Relaxed structures from a DFT study of CH3C(N)NC(CH2)CH2 adsorbed on Ni-terminated δ-Ni2Si(100) (axes b < a < c)

They can include metastable forms and reference structures, such as a clean host or a free molecule. Learned potentials proposed many of the starting structures, and made any amorphous part.

A slab (C5H7N2Ni48Si24), relaxed in rev-vdW-DF2 with the first 32 atoms held:
86
Lattice="10.2355 0 0 -0.551 10.2207 0 0 0 25" pbc="T T F"
Ni 0.311 1.679 6
Ni 7.85 4.234 6
Ni 5.154 6.789 6
Ni 2.457 9.344 6
Ni 4.737 0.949 6.646
Ni 2.041 3.504 6.646
Ni 9.58 6.059 6.646
Ni 6.883 8.614 6.646
Si 9.008 0.055 6.872
Si 6.311 2.61 6.872
Si 3.615 5.165 6.872
Si 0.918 7.72 6.872
Si 2.542 1.332 7.232
Si -0.155 3.887 7.232
Si 7.384 6.443 7.232
Si 4.687 8.998 7.232
Ni 8.507 2.226 7.459
Ni 5.81 4.782 7.459
Ni 3.114 7.337 7.459
Ni 0.417 9.892 7.459
Ni 6.777 0.401 8.104
Ni 4.081 2.956 8.104
Ni 1.384 5.511 8.104
Ni 8.923 8.067 8.104
Ni 0.762 2.154 8.508
Ni 8.3 4.709 8.508
Ni 5.604 7.264 8.508
Ni 2.907 9.819 8.508
Ni 9.268 0.329 9.154
Ni 6.571 2.884 9.154
Ni 3.874 5.439 9.154
Ni 1.178 7.994 9.154
Si 5 1.221 9.349
Si 9.837 6.318 9.282
Si 2.291 3.775 9.353
Si 7.137 8.892 9.357
Si 8.732 2.459 9.796
Si 6.036 5.019 9.785
Si 3.349 7.581 9.78
Si 0.632 10.141 9.79
Ni 2.778 1.578 9.922
Ni 7.618 6.692 9.909
Ni 4.926 9.251 9.932
Ni 0.071 4.124 9.967
Ni 4.473 3.396 10.531
Ni 7.229 0.857 10.575
Ni 1.816 5.939 10.551
Ni 9.311 8.495 10.554
Ni 0.362 1.768 11.019
Ni 7.891 4.266 11.01
Ni 5.204 6.831 11.032
Ni 2.48 9.389 11.034
Ni 9.578 6.059 11.494
Ni 4.694 0.913 11.576
Ni 2.031 3.513 11.605
Ni 6.878 8.546 11.594
Si 0.894 7.718 12.08
Si 6.244 2.521 12.196
Ni 5.786 4.742 12.188
Si 7.401 6.377 12.248
Ni 3.126 7.328 12.2
Ni 0.364 9.909 12.193
Si 2.505 1.342 12.264
Ni 8.469 2.139 12.314
Si -0.071 3.994 12.341
Si 3.561 5.106 12.31
Si 4.682 8.977 12.262
Si 8.361 10.139 12.298
Ni 6.709 0.334 12.915
Ni 4.067 2.914 12.892
Ni 1.397 5.632 12.97
Ni 8.963 7.953 12.976
N 9.245 3.309 13.638
C 8.7 3.835 14.745
C 0.95 5.678 14.912
C 9.769 6.018 14.941
C 9.327 7.416 14.867
H 6.736 3.09 15.136
N 8.834 5.093 15.128
H -0.144 8.129 15.202
H 1.18 4.683 15.311
H 1.603 6.46 15.32
H 8.361 7.57 15.363
H 8.038 1.93 15.491
C 7.755 2.989 15.55
H 7.732 3.331 16.592

A slab (C5H7N2Ni48Si24), relaxed in rev-vdW-DF2 with the first 32 atoms held:
86
Lattice="10.2355 0 0 -0.551 10.2207 0 0 0 25" pbc="T T F"
Ni 0.311 1.679 6
Ni 7.85 4.234 6
Ni 5.154 6.789 6
Ni 2.457 9.344 6
Ni 4.737 0.949 6.646
Ni 2.041 3.504 6.646
Ni 9.58 6.059 6.646
Ni 6.883 8.614 6.646
Si 9.008 0.055 6.872
Si 6.311 2.61 6.872
Si 3.615 5.165 6.872
Si 0.918 7.72 6.872
Si 2.542 1.332 7.232
Si -0.155 3.887 7.232
Si 7.384 6.443 7.232
Si 4.687 8.998 7.232
Ni 8.507 2.226 7.459
Ni 5.81 4.782 7.459
Ni 3.114 7.337 7.459
Ni 0.417 9.892 7.459
Ni 6.777 0.401 8.104
Ni 4.081 2.956 8.104
Ni 1.384 5.511 8.104
Ni 8.923 8.067 8.104
Ni 0.762 2.154 8.508
Ni 8.3 4.709 8.508
Ni 5.604 7.264 8.508
Ni 2.907 9.819 8.508
Ni 9.268 0.329 9.154
Ni 6.571 2.884 9.154
Ni 3.874 5.439 9.154
Ni 1.178 7.994 9.154
Si 4.986 1.215 9.25
Si 7.15 8.877 9.311
Si 2.289 3.79 9.357
Si 9.848 6.331 9.361
Si 8.743 2.473 9.78
Si 6.028 5.032 9.783
Si 3.335 7.564 9.805
Si 0.647 10.131 9.793
Ni 2.765 1.585 9.902
Ni 0.087 4.144 9.936
Ni 7.625 6.684 9.926
Ni 4.93 9.241 9.875
Ni 9.345 8.497 10.531
Ni 7.237 0.838 10.586
Ni 4.433 3.41 10.553
Ni 1.84 5.988 10.609
Ni 7.874 4.245 11.045
Ni 5.194 6.888 11.016
Ni 2.521 9.365 11.005
Ni 0.285 1.696 11.077
Ni 4.748 0.929 11.451
Ni 2.017 3.426 11.594
Ni 9.528 6.02 11.59
Ni 6.919 8.641 11.555
Si 6.259 2.616 11.915
Si 8.996 0.015 12.218
Si 2.569 1.274 12.221
Si -0.198 3.834 12.25
Ni 5.747 4.808 12.188
Si 4.809 9.045 12.162
Ni 0.431 9.829 12.203
Si 3.496 5.026 12.322
Si 7.341 6.46 12.265
Si 0.834 7.6 12.288
Ni 8.444 2.208 12.382
Ni 3.045 7.252 12.423
Ni 1.287 5.4 12.938
Ni 8.896 8.04 12.898
Ni 4.139 2.828 12.974
Ni 6.79 0.493 13.082
N 3.962 8.495 13.6
C 4.08 9.31 14.619
N 5.134 10.19 14.588
C 7.139 1.756 14.734
C 5.757 1.32 14.823
H 7.324 2.832 14.768
C 4.624 2.228 14.862
H 3.703 1.769 15.24
H 7.877 1.138 15.25
H 4.856 3.17 15.375
H 2.169 9.652 15.488
C 3.152 9.255 15.793
H 2.996 8.207 16.086
H 3.527 9.831 16.647

A slab (C5H7N2Ni48Si24), relaxed in rev-vdW-DF2 with the first 32 atoms held:
86
Lattice="10.2355 0 0 -0.551 10.2207 0 0 0 25" pbc="T T F"
Ni 0.311 1.679 6
Ni 7.85 4.234 6
Ni 5.154 6.789 6
Ni 2.457 9.344 6
Ni 4.737 0.949 6.646
Ni 2.041 3.504 6.646
Ni 9.58 6.059 6.646
Ni 6.883 8.614 6.646
Si 9.008 0.055 6.872
Si 6.311 2.61 6.872
Si 3.615 5.165 6.872
Si 0.918 7.72 6.872
Si 2.542 1.332 7.232
Si -0.155 3.887 7.232
Si 7.384 6.443 7.232
Si 4.687 8.998 7.232
Ni 8.507 2.226 7.459
Ni 5.81 4.782 7.459
Ni 3.114 7.337 7.459
Ni 0.417 9.892 7.459
Ni 6.777 0.401 8.104
Ni 4.081 2.956 8.104
Ni 1.384 5.511 8.104
Ni 8.923 8.067 8.104
Ni 0.762 2.154 8.508
Ni 8.3 4.709 8.508
Ni 5.604 7.264 8.508
Ni 2.907 9.819 8.508
Ni 9.268 0.329 9.154
Ni 6.571 2.884 9.154
Ni 3.874 5.439 9.154
Ni 1.178 7.994 9.154
Si 4.989 1.209 9.308
Si 2.294 3.778 9.325
Si 9.837 6.339 9.323
Si 7.139 8.884 9.347
Si 6.049 5.044 9.74
Si 8.752 2.476 9.76
Si 3.35 7.575 9.806
Si 0.651 10.137 9.783
Ni 2.78 1.582 9.91
Ni 0.095 4.152 9.912
Ni 7.616 6.7 9.921
Ni 4.924 9.244 9.948
Ni 9.351 8.507 10.533
Ni 7.283 0.814 10.575
Ni 4.466 3.489 10.551
Ni 1.799 5.964 10.599
Ni 0.339 1.732 11.05
Ni 7.849 4.269 11.011
Ni 5.177 6.7 11.111
Ni 2.483 9.374 11.064
Ni 4.69 0.917 11.539
Ni 9.566 6.022 11.533
Ni 2.065 3.521 11.577
Ni 6.811 8.584 11.586
Si 6.251 2.577 11.743
Si -0.176 3.751 12.158
Si 3.56 5.117 12.247
Si 7.356 6.412 12.236
Si 0.843 7.672 12.225
Ni 0.383 9.891 12.225
Si 8.365 10.179 12.193
Si 2.534 1.361 12.255
Ni 3.066 7.308 12.266
Si 4.647 8.978 12.297
Ni 8.427 2.185 12.36
Ni 5.82 4.696 12.527
Ni 4.148 2.932 12.941
Ni 8.878 8.021 12.865
Ni 6.673 0.428 12.954
Ni 1.272 5.509 13.063
N -0.109 4.334 13.819
N 8.265 2.994 14.114
C 5.882 3.631 14.392
C 6.963 2.66 14.526
C 9.065 4.002 14.546
H 6.139 4.656 14.713
C 6.695 1.296 14.825
H 4.95 3.303 14.905
H 7.541 0.71 15.205
H 5.724 1.079 15.278
H 8.346 5.714 15.593
C 8.773 4.723 15.829
H 9.71 4.897 16.374
H 8.068 4.174 16.466

A slab (C5H7N2Ni48Si24), relaxed in rev-vdW-DF2 with the first 32 atoms held:
86
Lattice="10.2355 0 0 -0.551 10.2207 0 0 0 25" pbc="T T F"
Ni 0.311 1.679 6
Ni 7.85 4.234 6
Ni 5.154 6.789 6
Ni 2.457 9.344 6
Ni 4.737 0.949 6.646
Ni 2.041 3.504 6.646
Ni 9.58 6.059 6.646
Ni 6.883 8.614 6.646
Si 9.008 0.055 6.872
Si 6.311 2.61 6.872
Si 3.615 5.165 6.872
Si 0.918 7.72 6.872
Si 2.542 1.332 7.232
Si -0.155 3.887 7.232
Si 7.384 6.443 7.232
Si 4.687 8.998 7.232
Ni 8.507 2.226 7.459
Ni 5.81 4.782 7.459
Ni 3.114 7.337 7.459
Ni 0.417 9.892 7.459
Ni 6.777 0.401 8.104
Ni 4.081 2.956 8.104
Ni 1.384 5.511 8.104
Ni 8.923 8.067 8.104
Ni 0.762 2.154 8.508
Ni 8.3 4.709 8.508
Ni 5.604 7.264 8.508
Ni 2.907 9.819 8.508
Ni 9.268 0.329 9.154
Ni 6.571 2.884 9.154
Ni 3.874 5.439 9.154
Ni 1.178 7.994 9.154
Si 7.116 8.883 9.247
Si 9.854 6.323 9.317
Si 4.981 1.22 9.382
Si 2.306 3.77 9.358
Si 0.667 10.143 9.726
Si 8.743 2.482 9.778
Si 6.034 5.042 9.783
Si 3.331 7.585 9.798
Ni 0.087 4.131 9.922
Ni 7.648 6.713 9.863
Ni 2.778 1.569 9.969
Ni 4.907 9.235 9.975
Ni 7.142 0.885 10.519
Ni 4.497 3.395 10.53
Ni 1.811 5.925 10.528
Ni 9.455 8.507 10.646
Ni 0.367 1.662 11.039
Ni 7.879 4.3 11.017
Ni 5.217 6.879 11.072
Ni 2.322 9.372 11.153
Ni 6.927 8.653 11.445
Ni 9.57 6.054 11.544
Ni 4.728 0.8 11.644
Ni 2.005 3.462 11.59
Si 9.01 0.082 11.798
Si 7.368 6.399 12.136
Ni 8.476 2.259 12.206
Si 6.21 2.544 12.164
Ni 5.76 4.756 12.204
Ni 3.066 7.268 12.201
Si 2.503 1.273 12.297
Si -0.172 3.887 12.252
Si 3.522 5.061 12.299
Si 0.832 7.671 12.272
Si 4.668 8.877 12.378
Ni 0.268 9.881 12.661
Ni 4.037 2.877 12.876
Ni 1.326 5.483 12.9
Ni 6.952 0.501 12.987
Ni 8.804 7.915 13.049
N 5.737 9.085 13.781
C 6.536 8.356 14.534
C -0.46 10.132 14.561
C 7.979 0.834 14.714
H 5.199 6.681 14.712
N 7.895 8.641 14.665
C 8.338 9.93 14.679
H 0.411 0.926 14.826
H 8.474 1.799 14.862
H 0.118 9.352 15.074
C 6.03 7.15 15.26
H 7.092 0.719 15.352
H 6.839 6.429 15.432
H 5.645 7.471 16.244

A slab (C5H7N2Ni48Si24), relaxed in rev-vdW-DF2 with the first 32 atoms held:
86
Lattice="10.2355 0 0 -0.551 10.2207 0 0 0 25" pbc="T T F"
Ni 0.311 1.679 6
Ni 7.85 4.234 6
Ni 5.154 6.789 6
Ni 2.457 9.344 6
Ni 4.737 0.949 6.646
Ni 2.041 3.504 6.646
Ni 9.58 6.059 6.646
Ni 6.883 8.614 6.646
Si 9.008 0.055 6.872
Si 6.311 2.61 6.872
Si 3.615 5.165 6.872
Si 0.918 7.72 6.872
Si 2.542 1.332 7.232
Si -0.155 3.887 7.232
Si 7.384 6.443 7.232
Si 4.687 8.998 7.232
Ni 8.507 2.226 7.459
Ni 5.81 4.782 7.459
Ni 3.114 7.337 7.459
Ni 0.417 9.892 7.459
Ni 6.777 0.401 8.104
Ni 4.081 2.956 8.104
Ni 1.384 5.511 8.104
Ni 8.923 8.067 8.104
Ni 0.762 2.154 8.508
Ni 8.3 4.709 8.508
Ni 5.604 7.264 8.508
Ni 2.907 9.819 8.508
Ni 9.268 0.329 9.154
Ni 6.571 2.884 9.154
Ni 3.874 5.439 9.154
Ni 1.178 7.994 9.154
Si 4.989 1.22 9.348
Si 2.298 3.777 9.345
Si 9.84 6.329 9.338
Si 7.136 8.883 9.306
Si 8.729 2.477 9.78
Si 6.033 5.013 9.777
Si 3.345 7.575 9.792
Si 0.648 10.129 9.793
Ni 2.768 1.574 9.918
Ni 0.082 4.139 9.925
Ni 7.624 6.696 9.931
Ni 4.92 9.242 9.929
Ni 4.467 3.364 10.513
Ni 1.804 5.959 10.542
Ni 7.163 0.852 10.559
Ni 9.365 8.503 10.566
Ni 0.351 1.726 11.038
Ni 7.917 4.32 11.046
Ni 2.494 9.384 11.045
Ni 5.211 6.815 11.061
Ni 6.91 8.572 11.513
Ni 4.73 0.891 11.586
Ni 2.009 3.493 11.575
Ni 9.542 6.138 11.579
Si 8.981 0.05 11.982
Si 2.528 1.315 12.244
Ni 8.484 2.249 12.201
Ni 5.74 4.659 12.153
Si 7.296 6.302 12.246
Ni 3.107 7.323 12.225
Si 6.229 2.476 12.289
Si -0.177 3.935 12.254
Si 3.539 5.097 12.274
Si 0.866 7.687 12.266
Si 4.736 8.973 12.265
Ni 0.404 9.882 12.262
Ni 4.028 2.902 12.886
Ni 1.35 5.507 12.893
Ni 6.856 0.346 12.988
Ni 8.912 8.251 13.096
N 7.623 7.008 13.776
H 9.977 0.023 14.84
H 5.639 5.449 14.831
C 8.887 9.29 14.838
C 6.948 7.137 14.943
C 7.29 0.419 14.968
H 7.879 1.333 15.098
C 7.454 9.406 15.099
H 6.31 0.434 15.456
N 6.771 8.308 15.506
H 9.389 8.534 15.459
C 6.329 5.918 15.556
H 7.106 5.172 15.782
H 5.784 6.181 16.47
